Relaxed surfaces of TiNi2O4 (Fd-3m)

Miller indices refer to the conventional cell with roughly a = 8.3 Å. A slab's termination, or an adsorbate's site, needn't be the most stable one. Unless it was free, the lattice is the bulk crystal's, which may come from another functional.

A (100) slab (20 Ni, 40 O and 10 Ti atoms, net moment 40 μB), relaxed in r2SCAN:
70
Lattice="8.3182 0 0 0 8.3182 0 0 0 25.0978" pbc="T T F"
O 2.139 0.063 8.349
O 4.297 2.211 8.316
O 6.107 4.021 8.316
O 8.255 6.179 8.349
O 6.062 0.122 8.415
O 8.196 2.256 8.415
O 2.207 3.982 8.409
O 4.336 6.111 8.409
Ni 2.061 2.012 8.457
Ni 0.013 4.229 8.458
Ni 6.306 6.257 8.457
Ni 4.089 8.305 8.458
Ti 6.279 2.039 8.681
Ti 4.125 4.194 8.675
Ti 1.036 7.282 9.323
O 0 0 10.465
O 6.344 1.975 10.491
Ni 0.053 2.059 10.493
O 2.066 2.124 10.457
O 0.022 4.124 10.457
Ni 2.034 4.187 10.484
O 4.06 4.258 10.486
O 2.074 6.244 10.462
Ni 4.132 6.284 10.484
O 6.194 6.252 10.457
O 4.194 8.296 10.457
Ni 6.259 8.266 10.493
Ti 3.144 1.064 11.499
Ti 7.254 5.174 11.499
Ni 0 0 12.549
O 0.007 2.061 12.546
O 2.106 4.212 12.533
Ni 4.159 4.159 12.549
O 4.106 6.212 12.533
Ni 2.057 6.262 12.538
O 6.257 8.311 12.546
O 2.061 0.007 12.552
O 4.212 2.106 12.565
Ni 6.262 2.057 12.56
O 6.212 4.106 12.565
O 8.311 6.257 12.552
Ti 1.064 3.144 13.598
Ti 5.174 7.254 13.598
O 0 0 14.633
O 4.124 0.022 14.641
Ni 2.059 0.053 14.605
Ni 4.187 2.034 14.613
O 2.124 2.066 14.641
O 6.244 2.074 14.636
O 4.258 4.06 14.612
Ni 6.284 4.132 14.613
O 8.296 4.194 14.641
O 6.252 6.194 14.641
O 1.975 6.344 14.607
Ni 8.266 6.259 14.605
Ti 7.282 1.036 15.774
Ti 4.194 4.125 16.423
Ti 2.039 6.279 16.417
Ni 4.229 0.013 16.64
Ni 2.012 2.061 16.64
Ni 8.305 4.089 16.64
Ni 6.257 6.306 16.64
O 0.063 2.139 16.749
O 3.982 2.207 16.689
O 6.111 4.336 16.689
O 0.122 6.062 16.683
O 2.256 8.196 16.683
O 6.179 8.255 16.749
O 2.211 4.297 16.782
O 4.021 6.107 16.782

A (100) slab with Ni2O2 beyond the crystal's formula (12 Ni, 22 O and 5 Ti atoms, net moment 24 μB), relaxed in r2SCAN:
39
Lattice="5.8819 0 0 0 5.8819 0 0 0 25.1438" pbc="T T F"
O 2.829 0.009 7.333
O 0.016 0.009 7.382
O 0.464 2.949 7.425
Ni 1.403 1.363 7.486
Ni 1.403 4.536 7.485
Ti 4.353 0.008 8.329
O 4.373 1.536 9.412
Ni 5.878 2.95 9.365
O 4.373 4.361 9.41
O 1.515 1.517 9.492
Ni 2.926 2.95 9.548
O 1.515 4.384 9.491
Ti 1.483 0.009 10.538
Ni 4.419 1.472 11.505
O 2.983 2.951 11.539
O 5.842 2.951 11.501
Ni 4.418 4.418 11.51
O 2.989 0.001 11.582
O 5.836 0.002 11.56
Ti 1.446 2.965 12.572
O 1.46 1.429 13.605
O 4.41 1.423 13.562
O 1.46 4.451 13.642
O 4.41 4.457 13.584
Ni 2.94 5.874 13.639
Ni 5.875 5.875 13.634
Ti 4.402 2.929 14.606
Ni 1.462 1.485 15.596
O 0.051 0.039 15.734
O 2.875 0.039 15.732
O 0.028 2.897 15.653
O 2.895 2.897 15.652
Ni 1.462 4.416 15.779
Ti 4.404 0.059 16.815
Ni 3.048 3.009 17.658
Ni 5.757 3.009 17.659
O 1.462 3.948 17.719
O 4.403 1.582 17.811
O 4.403 4.395 17.762

A (100) slab with Ni4O6 beyond the crystal's formula (28 Ni, 54 O and 12 Ti atoms, net moment 52 μB), relaxed in r2SCAN:
94
Lattice="5.8819 0 0 0 11.7638 0 0 0 27.2234" pbc="T T F"
O 2.128 1.47 7.373
O 1.559 4.612 7.398
O 4.251 4.551 7.395
O 1.559 10.093 7.398
O 4.251 10.153 7.395
Ni 2.865 3.146 7.501
Ni 2.925 5.955 7.501
O 1.743 7.352 7.526
O 4.12 7.352 7.523
Ni 2.925 8.749 7.501
Ni 2.865 11.559 7.501
Ti 5.85 4.491 8.324
Ti 5.85 10.214 8.324
O 5.876 0.036 9.327
Ni 1.506 1.47 9.332
O 5.876 2.905 9.327
O 2.993 0.033 9.482
Ni 4.412 1.47 9.481
O 2.993 2.907 9.482
O 2.931 5.926 9.534
O 5.863 5.909 9.488
Ni 1.448 7.352 9.481
Ni 4.408 7.352 9.482
O 2.931 8.779 9.534
O 5.863 8.796 9.488
Ti 2.948 4.409 10.545
Ti 2.948 10.296 10.545
Ni 0.013 0.001 11.481
O 1.437 1.47 11.459
O 4.468 1.47 11.487
Ni 0.013 2.94 11.481
O 1.424 7.352 11.546
O 4.45 7.352 11.549
O 1.423 4.406 11.569
O 4.465 4.408 11.577
Ni 5.881 5.884 11.55
Ni 5.881 8.821 11.55
O 1.423 10.298 11.569
O 4.465 10.297 11.577
Ti 2.932 1.47 12.538
Ti 2.938 7.352 12.598
O 0.003 2.974 13.565
O 2.937 2.966 13.603
Ni 1.47 4.411 13.612
Ni 4.411 4.411 13.612
O 0.004 5.857 13.62
O 0.004 8.848 13.62
Ni 1.47 10.293 13.612
Ni 4.411 10.293 13.612
O 0.003 11.731 13.565
O 2.937 11.739 13.603
O 2.938 5.849 13.659
O 2.938 8.856 13.659
Ti 0.003 1.47 14.625
Ti 0.009 7.352 14.686
O 4.358 4.415 15.647
O 4.358 10.29 15.647
Ni 2.942 0.002 15.673
O 1.516 1.47 15.678
O 4.373 1.47 15.674
Ni 2.942 2.939 15.673
O 1.518 4.416 15.655
Ni 2.928 5.883 15.743
O 4.354 7.352 15.736
Ni 2.928 8.822 15.743
O 1.518 10.288 15.655
O 1.504 7.352 15.765
Ti 5.875 4.414 16.678
Ti 5.875 10.291 16.678
O 0.01 0.044 17.689
O 2.96 0.027 17.735
Ni 1.493 1.47 17.742
Ni 4.415 1.47 17.742
O 0.01 2.897 17.689
O 2.96 2.914 17.735
O 5.83 5.915 17.741
Ni 4.411 7.352 17.743
O 5.83 8.789 17.741
O 2.947 5.918 17.896
Ni 1.435 7.352 17.891
O 2.947 8.787 17.896
Ti 2.973 4.332 18.899
Ti 2.973 10.373 18.899
Ni 0.015 0.073 19.723
O 1.198 1.47 19.698
O 4.703 1.47 19.7
Ni 0.015 2.867 19.723
Ni 0.076 5.677 19.722
Ni 0.076 9.028 19.722
O 1.382 4.211 19.825
O 4.571 4.271 19.828
O 4.571 10.433 19.828
O 1.382 10.494 19.825
O 0.813 7.352 19.85
